Relaxed surfaces of Y3Ni4P4 (Immm)

Miller indices refer to the conventional cell with roughly a = 13.3 Å, b = 6.5 Å, c = 3.9 Å. A slab's termination, or an adsorbate's site, needn't be the most stable one. Unless it was free, the lattice is the bulk crystal's, which may come from another functional.

A (100) slab (16 Ni, 16 P and 12 Y atoms), relaxed in RPBE:
44
Lattice="3.9767 0 0 0 13.1668 0 0 0 28.3904" pbc="T T F"
P 1.988 1.278 7.744
Y 0 3.292 7.75
P 1.988 5.305 7.744
Y 0 6.696 9.075
Y 0 13.054 9.075
Ni 1.988 1.976 10.013
Ni 1.988 4.607 10.013
Ni 1.988 8.621 10.27
Ni 1.988 11.13 10.27
P 0 9.875 10.381
P 0 3.292 10.556
P 1.988 0.004 11.275
P 1.988 6.579 11.275
Ni 0 1.278 11.821
Ni 0 5.305 11.821
Ni 0 7.849 11.941
Ni 0 11.901 11.941
Y 1.988 3.292 12.572
Y 1.988 9.875 12.614
Y 1.988 0.007 14.195
P 0 1.92 14.195
P 0 4.663 14.195
Y 1.988 6.576 14.195
P 0 8.51 14.195
P 0 11.24 14.195
Y 1.988 3.292 15.819
Y 1.988 9.875 15.776
Ni 0 7.849 16.449
Ni 0 11.901 16.449
Ni 0 1.278 16.57
Ni 0 5.305 16.57
P 1.988 0.004 17.116
P 1.988 6.579 17.116
P 0 3.292 17.834
P 0 9.875 18.01
Ni 1.988 8.621 18.12
Ni 1.988 11.13 18.12
Ni 1.988 1.976 18.377
Ni 1.988 4.607 18.377
Y 0 6.696 19.316
Y 0 13.054 19.316
P 1.988 1.278 20.646
Y 0 3.292 20.641
P 1.988 5.305 20.646

A (100) slab with N added as an adsorbate (1 N, 32 Ni, 32 P and 24 Y atoms), relaxed in RPBE with the first 66 atoms held:
89
Lattice="7.9533 0 0 0 13.1668 0 0 0 28.3904" pbc="T T F"
P 1.988 1.278 6.494
P 5.965 1.278 6.494
Y 0 3.292 6.5
Y 3.977 3.292 6.5
P 1.988 5.305 6.494
P 5.965 5.305 6.494
Y 0 6.696 7.825
Y 3.977 6.696 7.825
Y 0 13.054 7.825
Y 3.977 13.054 7.825
Ni 1.988 1.976 8.763
Ni 5.965 1.976 8.763
Ni 1.988 4.607 8.763
Ni 5.965 4.607 8.763
Ni 1.988 8.621 9.02
Ni 5.965 8.621 9.02
Ni 1.988 11.13 9.02
Ni 5.965 11.13 9.02
P 0 9.875 9.131
P 3.977 9.875 9.131
P 0 3.292 9.306
P 3.977 3.292 9.306
P 1.988 0.004 10.025
P 5.965 0.004 10.025
P 1.988 6.579 10.025
P 5.965 6.579 10.025
Ni 0 1.278 10.571
Ni 3.977 1.278 10.571
Ni 0 5.305 10.571
Ni 3.977 5.305 10.571
Ni 0 7.849 10.691
Ni 3.977 7.849 10.691
Ni 0 11.901 10.691
Ni 3.977 11.901 10.691
Y 1.988 3.292 11.322
Y 5.965 3.292 11.322
Y 1.988 9.875 11.364
Y 5.965 9.875 11.364
Y 1.988 0.007 12.945
Y 5.965 0.007 12.945
P 0 1.92 12.945
P 3.977 1.92 12.945
P 0 4.663 12.945
P 3.977 4.663 12.945
Y 1.988 6.576 12.945
Y 5.965 6.576 12.945
P 0 8.51 12.945
P 3.977 8.51 12.945
P 0 11.24 12.945
P 3.977 11.24 12.945
Y 1.988 9.875 14.526
Y 5.965 9.875 14.526
Y 1.988 3.292 14.569
Y 5.965 3.292 14.569
Ni 0 7.849 15.199
Ni 3.977 7.849 15.199
Ni 0 11.901 15.199
Ni 3.977 11.901 15.199
Ni 0 1.278 15.32
Ni 3.977 1.278 15.32
Ni 0 5.305 15.32
Ni 3.977 5.305 15.32
P 1.988 0.004 15.866
P 5.965 0.004 15.866
P 1.988 6.579 15.866
P 5.965 6.579 15.866
P 0 3.287 16.591
P 3.977 3.29 16.587
P 3.977 9.917 16.75
Ni 2.076 8.579 16.875
Ni 5.878 8.579 16.875
Ni 1.989 11.145 16.866
Ni 5.964 11.145 16.866
Ni 2.007 1.974 17.126
Ni 5.946 1.974 17.126
Ni 1.999 4.596 17.128
Ni 5.955 4.596 17.128
P 0 9.254 17.148
N 0 10.958 17.21
Y 0 6.611 18.11
Y 3.977 6.655 18.09
Y 3.977 13.043 18.06
Y 0 13.088 18.061
P 2.004 1.265 19.407
P 5.949 1.265 19.407
Y 0 3.255 19.409
Y 3.977 3.258 19.405
P 1.999 5.257 19.419
P 5.954 5.257 19.419

A (100) slab with N added as an adsorbate (1 N, 32 Ni, 32 P and 24 Y atoms), relaxed in RPBE with the first 66 atoms held:
89
Lattice="7.9533 0 0 0 13.1668 0 0 0 28.3904" pbc="T T F"
P 1.988 1.278 6.494
P 5.965 1.278 6.494
Y 0 3.292 6.5
Y 3.977 3.292 6.5
P 1.988 5.305 6.494
P 5.965 5.305 6.494
Y 0 6.696 7.825
Y 3.977 6.696 7.825
Y 0 13.054 7.825
Y 3.977 13.054 7.825
Ni 1.988 1.976 8.763
Ni 5.965 1.976 8.763
Ni 1.988 4.607 8.763
Ni 5.965 4.607 8.763
Ni 1.988 8.621 9.02
Ni 5.965 8.621 9.02
Ni 1.988 11.13 9.02
Ni 5.965 11.13 9.02
P 0 9.875 9.131
P 3.977 9.875 9.131
P 0 3.292 9.306
P 3.977 3.292 9.306
P 1.988 0.004 10.025
P 5.965 0.004 10.025
P 1.988 6.579 10.025
P 5.965 6.579 10.025
Ni 0 1.278 10.571
Ni 3.977 1.278 10.571
Ni 0 5.305 10.571
Ni 3.977 5.305 10.571
Ni 0 7.849 10.691
Ni 3.977 7.849 10.691
Ni 0 11.901 10.691
Ni 3.977 11.901 10.691
Y 1.988 3.292 11.322
Y 5.965 3.292 11.322
Y 1.988 9.875 11.364
Y 5.965 9.875 11.364
Y 1.988 0.007 12.945
Y 5.965 0.007 12.945
P 0 1.92 12.945
P 3.977 1.92 12.945
P 0 4.663 12.945
P 3.977 4.663 12.945
Y 1.988 6.576 12.945
Y 5.965 6.576 12.945
P 0 8.51 12.945
P 3.977 8.51 12.945
P 0 11.24 12.945
P 3.977 11.24 12.945
Y 1.988 9.875 14.526
Y 5.965 9.875 14.526
Y 1.988 3.292 14.569
Y 5.965 3.292 14.569
Ni 0 7.849 15.199
Ni 3.977 7.849 15.199
Ni 0 11.901 15.199
Ni 3.977 11.901 15.199
Ni 0 1.278 15.32
Ni 3.977 1.278 15.32
Ni 0 5.305 15.32
Ni 3.977 5.305 15.32
P 1.988 0.004 15.866
P 5.965 0.004 15.866
P 1.988 6.579 15.866
P 5.965 6.579 15.866
P 3.98 3.287 16.577
P 7.95 3.287 16.577
P 3.981 9.851 16.747
P 7.949 9.851 16.747
Ni 1.988 11.105 16.828
Ni 1.988 8.605 16.878
Ni 5.965 8.607 16.872
Ni 5.965 11.119 16.854
Ni 5.965 1.96 17.121
Ni 1.988 4.579 17.135
Ni 5.965 4.607 17.127
Ni 1.988 1.977 17.158
Y 0.011 6.705 18.058
Y 3.966 6.705 18.058
Y 0.07 12.933 18.192
Y 3.907 12.933 18.192
P 1.988 1.332 19.401
P 5.965 1.263 19.388
Y 4.03 3.309 19.368
Y 7.9 3.309 19.368
P 1.988 5.271 19.393
P 5.965 5.321 19.393
N 1.988 12.786 19.384

A (100) slab with N added as an adsorbate (1 N, 32 Ni, 32 P and 24 Y atoms), relaxed in RPBE with the first 66 atoms held:
89
Lattice="7.9533 0 0 0 13.1668 0 0 0 28.3904" pbc="T T F"
P 1.988 1.278 6.494
P 5.965 1.278 6.494
Y 0 3.292 6.5
Y 3.977 3.292 6.5
P 1.988 5.305 6.494
P 5.965 5.305 6.494
Y 0 6.696 7.825
Y 3.977 6.696 7.825
Y 0 13.054 7.825
Y 3.977 13.054 7.825
Ni 1.988 1.976 8.763
Ni 5.965 1.976 8.763
Ni 1.988 4.607 8.763
Ni 5.965 4.607 8.763
Ni 1.988 8.621 9.02
Ni 5.965 8.621 9.02
Ni 1.988 11.13 9.02
Ni 5.965 11.13 9.02
P 0 9.875 9.131
P 3.977 9.875 9.131
P 0 3.292 9.306
P 3.977 3.292 9.306
P 1.988 0.004 10.025
P 5.965 0.004 10.025
P 1.988 6.579 10.025
P 5.965 6.579 10.025
Ni 0 1.278 10.571
Ni 3.977 1.278 10.571
Ni 0 5.305 10.571
Ni 3.977 5.305 10.571
Ni 0 7.849 10.691
Ni 3.977 7.849 10.691
Ni 0 11.901 10.691
Ni 3.977 11.901 10.691
Y 1.988 3.292 11.322
Y 5.965 3.292 11.322
Y 1.988 9.875 11.364
Y 5.965 9.875 11.364
Y 1.988 0.007 12.945
Y 5.965 0.007 12.945
P 0 1.92 12.945
P 3.977 1.92 12.945
P 0 4.663 12.945
P 3.977 4.663 12.945
Y 1.988 6.576 12.945
Y 5.965 6.576 12.945
P 0 8.51 12.945
P 3.977 8.51 12.945
P 0 11.24 12.945
P 3.977 11.24 12.945
Y 1.988 9.875 14.526
Y 5.965 9.875 14.526
Y 1.988 3.292 14.569
Y 5.965 3.292 14.569
Ni 0 7.849 15.199
Ni 3.977 7.849 15.199
Ni 0 11.901 15.199
Ni 3.977 11.901 15.199
Ni 0 1.278 15.32
Ni 3.977 1.278 15.32
Ni 0 5.305 15.32
Ni 3.977 5.305 15.32
P 1.988 0.004 15.866
P 5.965 0.004 15.866
P 1.988 6.579 15.866
P 5.965 6.579 15.866
P 0 3.286 16.614
P 3.977 3.286 16.614
P 0.003 9.882 16.756
P 3.974 9.882 16.756
Ni 1.988 8.621 16.855
Ni 5.965 8.627 16.863
Ni 1.988 11.134 16.884
Ni 5.965 11.122 16.871
Ni 5.965 1.995 17.126
Ni 1.988 4.587 17.133
Ni 5.965 4.617 17.124
Ni 1.988 1.965 17.159
Y 4.038 13.004 18.032
Y 7.892 13.004 18.032
Y 4.013 6.722 18.08
Y 7.917 6.722 18.08
P 1.988 1.156 19.344
P 1.988 5.454 19.321
P 5.965 1.282 19.385
P 5.965 5.315 19.407
Y 0.088 3.284 19.523
Y 3.888 3.284 19.523
N 1.988 2.45 20.426

A (100) slab (32 Ni, 32 P and 24 Y atoms), relaxed in RPBE with the first 66 atoms held:
88
Lattice="7.9533 0 0 0 13.1668 0 0 0 28.3904" pbc="T T F"
P 1.988 1.278 6.494
P 5.965 1.278 6.494
Y 0 3.292 6.5
Y 3.977 3.292 6.5
P 1.988 5.305 6.494
P 5.965 5.305 6.494
Y 0 6.696 7.825
Y 3.977 6.696 7.825
Y 0 13.054 7.825
Y 3.977 13.054 7.825
Ni 1.988 1.976 8.763
Ni 5.965 1.976 8.763
Ni 1.988 4.607 8.763
Ni 5.965 4.607 8.763
Ni 1.988 8.621 9.02
Ni 5.965 8.621 9.02
Ni 1.988 11.13 9.02
Ni 5.965 11.13 9.02
P 0 9.875 9.131
P 3.977 9.875 9.131
P 0 3.292 9.306
P 3.977 3.292 9.306
P 1.988 0.004 10.025
P 5.965 0.004 10.025
P 1.988 6.579 10.025
P 5.965 6.579 10.025
Ni 0 1.278 10.571
Ni 3.977 1.278 10.571
Ni 0 5.305 10.571
Ni 3.977 5.305 10.571
Ni 0 7.849 10.691
Ni 3.977 7.849 10.691
Ni 0 11.901 10.691
Ni 3.977 11.901 10.691
Y 1.988 3.292 11.322
Y 5.965 3.292 11.322
Y 1.988 9.875 11.364
Y 5.965 9.875 11.364
Y 1.988 0.007 12.945
Y 5.965 0.007 12.945
P 0 1.92 12.945
P 3.977 1.92 12.945
P 0 4.663 12.945
P 3.977 4.663 12.945
Y 1.988 6.576 12.945
Y 5.965 6.576 12.945
P 0 8.51 12.945
P 3.977 8.51 12.945
P 0 11.24 12.945
P 3.977 11.24 12.945
Y 1.988 9.875 14.526
Y 5.965 9.875 14.526
Y 1.988 3.292 14.569
Y 5.965 3.292 14.569
Ni 0 7.849 15.199
Ni 3.977 7.849 15.199
Ni 0 11.901 15.199
Ni 3.977 11.901 15.199
Ni 0 1.278 15.32
Ni 3.977 1.278 15.32
Ni 0 5.305 15.32
Ni 3.977 5.305 15.32
P 1.988 0.004 15.866
P 5.965 0.004 15.866
P 1.988 6.579 15.866
P 5.965 6.579 15.866
P 0 3.292 16.583
P 3.977 3.292 16.583
P 0 9.876 16.759
P 3.977 9.875 16.761
Ni 1.989 8.621 16.87
Ni 5.965 8.621 16.87
Ni 1.988 11.13 16.871
Ni 5.965 11.13 16.871
Ni 1.988 1.975 17.126
Ni 5.965 1.975 17.126
Ni 1.988 4.606 17.125
Ni 5.965 4.606 17.125
Y 0 6.695 18.063
Y 3.977 6.695 18.063
Y 0 13.055 18.063
Y 3.977 13.055 18.063
P 1.988 1.277 19.395
P 5.965 1.277 19.395
Y 0 3.291 19.389
Y 3.977 3.292 19.389
P 1.988 5.304 19.395
P 5.965 5.304 19.395
